Relaxed structures from a DFT study of C2H6 adsorbed on Mo(110), with half a layer of O in threefold hollows (2×1)

They can include metastable forms and reference structures, such as a clean host or a free molecule. Learned potentials proposed many of the starting structures, and made any amorphous part.

A slab (C2H6Mo64O8), relaxed in r2SCAN+rVV10 with the first 32 atoms held:
80
Lattice="10.8912 0 0 -3.6304 10.2683 0 0 0 29" pbc="T T F"
Mo 0.908 1.284 5
Mo 3.63 1.284 5
Mo 6.353 1.284 5
Mo 9.076 1.284 5
Mo 0 3.851 5
Mo 2.723 3.851 5
Mo 5.446 3.851 5
Mo 8.168 3.851 5
Mo -0.908 6.418 5
Mo 1.815 6.418 5
Mo 4.538 6.418 5
Mo 7.261 6.418 5
Mo -1.815 8.985 5
Mo 0.908 8.985 5
Mo 3.63 8.985 5
Mo 6.353 8.985 5
Mo 0 0 7.223
Mo 2.723 0 7.223
Mo 5.446 0 7.223
Mo 8.168 0 7.223
Mo -0.908 2.567 7.223
Mo 1.815 2.567 7.223
Mo 4.538 2.567 7.223
Mo 7.261 2.567 7.223
Mo -1.815 5.134 7.223
Mo 0.908 5.134 7.223
Mo 3.63 5.134 7.223
Mo 6.353 5.134 7.223
Mo -2.723 7.701 7.223
Mo 0 7.701 7.223
Mo 2.723 7.701 7.223
Mo 5.446 7.701 7.223
Mo 3.612 1.296 9.43
Mo 9.056 1.299 9.431
Mo 2.705 3.865 9.432
Mo 8.149 3.864 9.431
Mo 1.797 6.431 9.431
Mo 7.242 6.432 9.43
Mo 0.889 8.999 9.43
Mo 6.334 9.001 9.429
Mo 0.903 1.292 9.484
Mo 6.347 1.292 9.486
Mo -0.005 3.858 9.485
Mo 5.439 3.859 9.487
Mo -0.913 6.425 9.484
Mo 4.532 6.425 9.486
Mo -1.821 8.992 9.483
Mo 3.625 8.993 9.484
Mo 5.337 0.079 11.633
Mo 10.78 0.078 11.63
Mo 4.428 2.642 11.631
Mo 9.87 2.647 11.633
Mo 3.518 5.212 11.641
Mo 8.964 5.213 11.631
Mo 2.614 7.783 11.629
Mo 8.06 7.782 11.629
Mo 1.831 2.535 11.692
Mo 7.279 2.537 11.701
Mo 0.922 5.104 11.695
Mo 6.373 5.104 11.697
Mo 0.02 7.671 11.699
Mo 5.466 7.675 11.695
Mo -0.889 10.236 11.696
Mo 4.555 10.24 11.699
O 1.302 0.91 12.807
O 6.747 0.914 12.815
O 0.398 3.479 12.811
O 5.841 3.484 12.814
O -0.512 6.047 12.811
O 4.947 6.058 12.808
O -1.419 8.614 12.811
O 4.026 8.615 12.811
H 2.628 4.823 14.204
H 3.541 2.439 14.355
H 1.95 2.574 15.104
C 3.093 4.425 15.121
H 4.13 4.764 15.125
C 2.984 2.912 15.176
H 2.57 4.897 15.954
H 3.408 2.517 16.102

A slab (C2H6Mo64O8), relaxed in r2SCAN+rVV10 with the first 32 atoms held:
80
Lattice="10.8912 0 0 -3.6304 10.2683 0 0 0 29" pbc="T T F"
Mo 0.908 1.284 5
Mo 3.63 1.284 5
Mo 6.353 1.284 5
Mo 9.076 1.284 5
Mo 0 3.851 5
Mo 2.723 3.851 5
Mo 5.446 3.851 5
Mo 8.168 3.851 5
Mo -0.908 6.418 5
Mo 1.815 6.418 5
Mo 4.538 6.418 5
Mo 7.261 6.418 5
Mo -1.815 8.985 5
Mo 0.908 8.985 5
Mo 3.63 8.985 5
Mo 6.353 8.985 5
Mo 0 0 7.223
Mo 2.723 0 7.223
Mo 5.446 0 7.223
Mo 8.168 0 7.223
Mo -0.908 2.567 7.223
Mo 1.815 2.567 7.223
Mo 4.538 2.567 7.223
Mo 7.261 2.567 7.223
Mo -1.815 5.134 7.223
Mo 0.908 5.134 7.223
Mo 3.63 5.134 7.223
Mo 6.353 5.134 7.223
Mo -2.723 7.701 7.223
Mo 0 7.701 7.223
Mo 2.723 7.701 7.223
Mo 5.446 7.701 7.223
Mo 3.611 1.298 9.431
Mo 9.057 1.297 9.431
Mo 2.704 3.865 9.431
Mo 8.15 3.865 9.431
Mo 1.796 6.432 9.43
Mo 7.242 6.432 9.43
Mo 0.889 9 9.43
Mo 6.333 9 9.429
Mo 0.901 1.292 9.485
Mo 6.349 1.291 9.484
Mo -0.007 3.859 9.486
Mo 5.442 3.858 9.485
Mo -0.913 6.425 9.485
Mo 4.533 6.425 9.484
Mo -1.821 8.993 9.483
Mo 3.625 8.992 9.484
Mo 5.335 0.08 11.631
Mo 10.782 0.081 11.633
Mo 4.426 2.644 11.631
Mo 9.875 2.646 11.632
Mo 3.519 5.215 11.631
Mo 8.967 5.214 11.632
Mo 2.615 7.781 11.631
Mo 8.059 7.787 11.625
Mo 1.835 2.537 11.7
Mo 7.278 2.537 11.694
Mo 0.929 5.104 11.699
Mo 6.369 5.106 11.697
Mo 0.019 7.672 11.698
Mo 5.465 7.672 11.699
Mo -0.89 10.239 11.7
Mo 4.557 10.238 11.698
O 1.302 0.914 12.814
O 6.75 0.913 12.811
O 0.399 3.482 12.814
O 5.839 3.478 12.808
O -0.504 6.05 12.812
O 4.934 6.049 12.812
O -1.419 8.614 12.811
O 4.027 8.615 12.812
H 7.87 5.26 14.051
H 7.817 2.792 14.679
H 9.455 3.453 14.849
C 7.876 4.922 15.103
C 8.431 3.514 15.226
H 6.844 4.988 15.449
H 8.48 5.649 15.648
H 8.447 3.191 16.269

A slab (C2H6Mo64O8), relaxed in r2SCAN+rVV10 with the first 32 atoms held:
80
Lattice="10.8912 0 0 -3.6304 10.2683 0 0 0 29" pbc="T T F"
Mo 0.908 1.284 5
Mo 3.63 1.284 5
Mo 6.353 1.284 5
Mo 9.076 1.284 5
Mo 0 3.851 5
Mo 2.723 3.851 5
Mo 5.446 3.851 5
Mo 8.168 3.851 5
Mo -0.908 6.418 5
Mo 1.815 6.418 5
Mo 4.538 6.418 5
Mo 7.261 6.418 5
Mo -1.815 8.985 5
Mo 0.908 8.985 5
Mo 3.63 8.985 5
Mo 6.353 8.985 5
Mo 0 0 7.223
Mo 2.723 0 7.223
Mo 5.446 0 7.223
Mo 8.168 0 7.223
Mo -0.908 2.567 7.223
Mo 1.815 2.567 7.223
Mo 4.538 2.567 7.223
Mo 7.261 2.567 7.223
Mo -1.815 5.134 7.223
Mo 0.908 5.134 7.223
Mo 3.63 5.134 7.223
Mo 6.353 5.134 7.223
Mo -2.723 7.701 7.223
Mo 0 7.701 7.223
Mo 2.723 7.701 7.223
Mo 5.446 7.701 7.223
Mo 3.612 1.297 9.43
Mo 9.056 1.299 9.431
Mo 2.705 3.866 9.432
Mo 8.149 3.865 9.43
Mo 1.797 6.432 9.431
Mo 7.242 6.432 9.43
Mo 0.888 8.999 9.43
Mo 6.334 9.001 9.429
Mo 0.903 1.292 9.484
Mo 6.347 1.292 9.486
Mo -0.005 3.858 9.485
Mo 5.438 3.859 9.486
Mo -0.913 6.426 9.484
Mo 4.532 6.425 9.486
Mo -1.821 8.992 9.484
Mo 3.625 8.994 9.484
Mo 5.336 0.08 11.634
Mo 10.78 0.079 11.63
Mo 4.428 2.645 11.63
Mo 9.869 2.646 11.631
Mo 3.518 5.214 11.64
Mo 8.963 5.214 11.631
Mo 2.613 7.785 11.627
Mo 8.06 7.782 11.629
Mo 1.831 2.536 11.693
Mo 7.278 2.538 11.701
Mo 0.921 5.105 11.694
Mo 6.373 5.104 11.697
Mo 0.019 7.671 11.699
Mo 5.466 7.675 11.695
Mo -0.889 10.237 11.697
Mo 4.555 10.24 11.7
O 1.303 0.911 12.809
O 6.746 0.915 12.815
O 0.395 3.48 12.809
O 5.84 3.484 12.815
O -0.512 6.047 12.811
O 4.948 6.058 12.809
O -1.419 8.615 12.812
O 4.026 8.615 12.811
H 2.546 4.965 14.135
H 3.491 2.605 14.433
H 1.842 2.73 15.051
C 2.947 4.603 15.097
C 2.863 3.09 15.191
H 3.972 4.966 15.17
H 2.349 5.088 15.871
H 3.217 2.734 16.16

A slab (C2H6Mo64O8), relaxed in r2SCAN+rVV10 with the first 32 atoms held:
80
Lattice="10.8912 0 0 -3.6304 10.2683 0 0 0 29" pbc="T T F"
Mo 0.908 1.284 5
Mo 3.63 1.284 5
Mo 6.353 1.284 5
Mo 9.076 1.284 5
Mo 0 3.851 5
Mo 2.723 3.851 5
Mo 5.446 3.851 5
Mo 8.168 3.851 5
Mo -0.908 6.418 5
Mo 1.815 6.418 5
Mo 4.538 6.418 5
Mo 7.261 6.418 5
Mo -1.815 8.985 5
Mo 0.908 8.985 5
Mo 3.63 8.985 5
Mo 6.353 8.985 5
Mo 0 0 7.223
Mo 2.723 0 7.223
Mo 5.446 0 7.223
Mo 8.168 0 7.223
Mo -0.908 2.567 7.223
Mo 1.815 2.567 7.223
Mo 4.538 2.567 7.223
Mo 7.261 2.567 7.223
Mo -1.815 5.134 7.223
Mo 0.908 5.134 7.223
Mo 3.63 5.134 7.223
Mo 6.353 5.134 7.223
Mo -2.723 7.701 7.223
Mo 0 7.701 7.223
Mo 2.723 7.701 7.223
Mo 5.446 7.701 7.223
Mo 3.611 1.297 9.431
Mo 9.058 1.298 9.431
Mo 2.704 3.865 9.43
Mo 8.149 3.865 9.431
Mo 1.796 6.433 9.43
Mo 7.241 6.432 9.43
Mo 0.888 8.999 9.431
Mo 6.334 8.998 9.43
Mo 0.9 1.292 9.486
Mo 6.349 1.291 9.485
Mo -0.006 3.858 9.486
Mo 5.44 3.858 9.484
Mo -0.913 6.426 9.484
Mo 4.532 6.425 9.485
Mo -1.821 8.993 9.486
Mo 3.626 8.992 9.484
Mo 5.333 0.076 11.631
Mo 10.782 0.078 11.631
Mo 4.427 2.648 11.631
Mo 9.874 2.647 11.634
Mo 3.522 5.213 11.631
Mo 8.966 5.219 11.627
Mo 2.612 7.78 11.631
Mo 8.059 7.781 11.633
Mo 1.836 2.537 11.698
Mo 7.276 2.538 11.696
Mo 0.927 5.105 11.698
Mo 6.372 5.104 11.699
Mo 0.018 7.672 11.7
Mo 5.464 7.671 11.698
Mo -0.888 10.238 11.7
Mo 4.555 10.238 11.694
O 1.307 0.915 12.813
O 6.746 0.912 12.808
O 0.404 3.484 12.812
O 5.842 3.481 12.812
O -0.512 6.047 12.812
O 4.934 6.048 12.812
O -1.421 8.616 12.814
O 4.027 8.614 12.81
H 8.796 2.601 14.091
H 10.246 0.604 14.722
H 8.524 0.177 14.78
C 8.93 2.281 15.139
C 9.297 0.809 15.225
H 7.987 2.497 15.644
H 9.707 2.924 15.556
H 9.41 0.495 16.264

A slab (C2H6Mo64O8), relaxed in rev-vdW-DF2 with the first 32 atoms held:
80
Lattice="10.9054 0 0 -3.6351 10.2817 0 0 0 29.0377" pbc="T T F"
Mo 0.909 1.286 5.007
Mo 3.635 1.286 5.007
Mo 6.361 1.286 5.007
Mo 9.088 1.286 5.007
Mo 0 3.856 5.007
Mo 2.727 3.856 5.007
Mo 5.453 3.856 5.007
Mo 8.179 3.856 5.007
Mo -0.909 6.426 5.007
Mo 1.817 6.426 5.007
Mo 4.544 6.426 5.007
Mo 7.27 6.426 5.007
Mo -1.817 8.997 5.007
Mo 0.909 8.997 5.007
Mo 3.635 8.997 5.007
Mo 6.361 8.997 5.007
Mo 0 0 7.232
Mo 2.727 0 7.232
Mo 5.453 0 7.232
Mo 8.179 0 7.232
Mo -0.909 2.57 7.232
Mo 1.817 2.57 7.232
Mo 4.544 2.57 7.232
Mo 7.27 2.57 7.232
Mo -1.817 5.141 7.232
Mo 0.909 5.141 7.232
Mo 3.635 5.141 7.232
Mo 6.361 5.141 7.232
Mo -2.727 7.711 7.232
Mo 0 7.711 7.232
Mo 2.727 7.711 7.232
Mo 5.453 7.711 7.232
Mo 3.615 1.3 9.441
Mo 9.067 1.301 9.441
Mo 2.707 3.871 9.441
Mo 8.159 3.87 9.441
Mo 1.798 6.441 9.441
Mo 7.25 6.441 9.441
Mo 0.888 9.012 9.441
Mo 6.341 9.013 9.441
Mo 0.903 1.293 9.496
Mo 6.354 1.294 9.498
Mo -0.006 3.864 9.497
Mo 5.444 3.864 9.498
Mo -0.915 6.434 9.496
Mo 4.537 6.434 9.498
Mo -1.824 9.004 9.496
Mo 3.628 9.005 9.496
Mo 5.34 0.088 11.648
Mo 10.791 0.086 11.646
Mo 4.431 2.656 11.645
Mo 9.881 2.655 11.646
Mo 8.973 5.228 11.647
Mo 2.614 7.802 11.642
Mo 8.067 7.798 11.646
Mo 1.826 2.547 11.702
Mo 7.28 2.548 11.709
Mo 0.915 5.119 11.705
Mo 6.374 5.118 11.707
Mo 3.521 5.227 11.651
Mo 0.011 7.689 11.709
Mo 5.464 7.69 11.707
Mo -0.898 10.259 11.708
Mo 4.553 10.26 11.709
O 1.31 0.919 12.834
O 6.76 0.92 12.838
O 0.399 3.487 12.832
O 5.853 3.492 12.837
O -0.509 6.06 12.836
O 4.954 6.065 12.835
O -1.417 8.631 12.836
O 4.035 8.63 12.835
H 2.517 5.144 14.152
H 2.316 2.711 14.879
H 4.029 3.221 14.896
C 2.609 4.847 15.219
C 3.041 3.392 15.353
H 1.624 5.028 15.673
H 3.338 5.538 15.667
H 3.117 3.099 16.41

A slab (C2H6Mo64O8), relaxed in vdW-DF2 with the first 32 atoms held:
80
Lattice="11.1831 0 0 -3.7277 10.5435 0 0 0 29.7772" pbc="T T F"
Mo 0.932 1.318 5.134
Mo 3.727 1.318 5.134
Mo 6.523 1.318 5.134
Mo 9.319 1.318 5.134
Mo 0 3.954 5.134
Mo 2.796 3.954 5.134
Mo 5.592 3.954 5.134
Mo 8.387 3.954 5.134
Mo -0.932 6.59 5.134
Mo 1.864 6.59 5.134
Mo 4.66 6.59 5.134
Mo 7.456 6.59 5.134
Mo -1.864 9.226 5.134
Mo 0.932 9.226 5.134
Mo 3.727 9.226 5.134
Mo 6.523 9.226 5.134
Mo 0 0 7.417
Mo 2.796 0 7.417
Mo 5.592 0 7.417
Mo 8.387 0 7.417
Mo -0.932 2.636 7.417
Mo 1.864 2.636 7.417
Mo 4.66 2.636 7.417
Mo 7.456 2.636 7.417
Mo -1.864 5.272 7.417
Mo 0.932 5.272 7.417
Mo 3.727 5.272 7.417
Mo 6.523 5.272 7.417
Mo -2.796 7.907 7.417
Mo 0 7.907 7.417
Mo 2.796 7.907 7.417
Mo 5.592 7.907 7.417
Mo 0.929 1.326 9.74
Mo 3.707 1.333 9.682
Mo 6.52 1.326 9.741
Mo 9.298 1.335 9.684
Mo -0.003 3.962 9.74
Mo 2.775 3.97 9.681
Mo 5.588 3.962 9.74
Mo 8.366 3.97 9.683
Mo -0.935 6.598 9.74
Mo 1.843 6.607 9.682
Mo 4.656 6.597 9.74
Mo 7.434 6.606 9.683
Mo -1.867 9.233 9.74
Mo 0.911 9.242 9.682
Mo 3.724 9.234 9.74
Mo 6.502 9.243 9.683
Mo 5.461 0.087 11.947
Mo 11.051 0.086 11.946
Mo 4.529 2.721 11.942
Mo 10.118 2.721 11.946
Mo 3.596 5.36 11.942
Mo 9.187 5.358 11.946
Mo 2.665 7.996 11.943
Mo 8.257 7.994 11.945
Mo 1.894 2.598 12.007
Mo 7.487 2.598 12.015
Mo 0.962 5.234 12.009
Mo 6.556 5.234 12.014
Mo 0.032 7.87 12.013
Mo 5.624 7.871 12.013
Mo -0.9 10.506 12.013
Mo 4.691 10.507 12.015
O 1.342 0.929 13.131
O 6.93 0.929 13.135
O 0.41 3.564 13.13
O 5.998 3.565 13.134
O -0.523 6.2 13.132
O 5.07 6.202 13.131
O -1.455 8.836 13.132
O 4.135 8.836 13.132
H 2.61 5.261 14.799
H 2.54 2.739 15.235
H 4.191 3.367 15.408
C 3.178 3.408 15.821
C 2.63 4.847 15.815
H 1.609 4.886 16.199
H 3.252 5.513 16.417
H 3.219 3.009 16.837
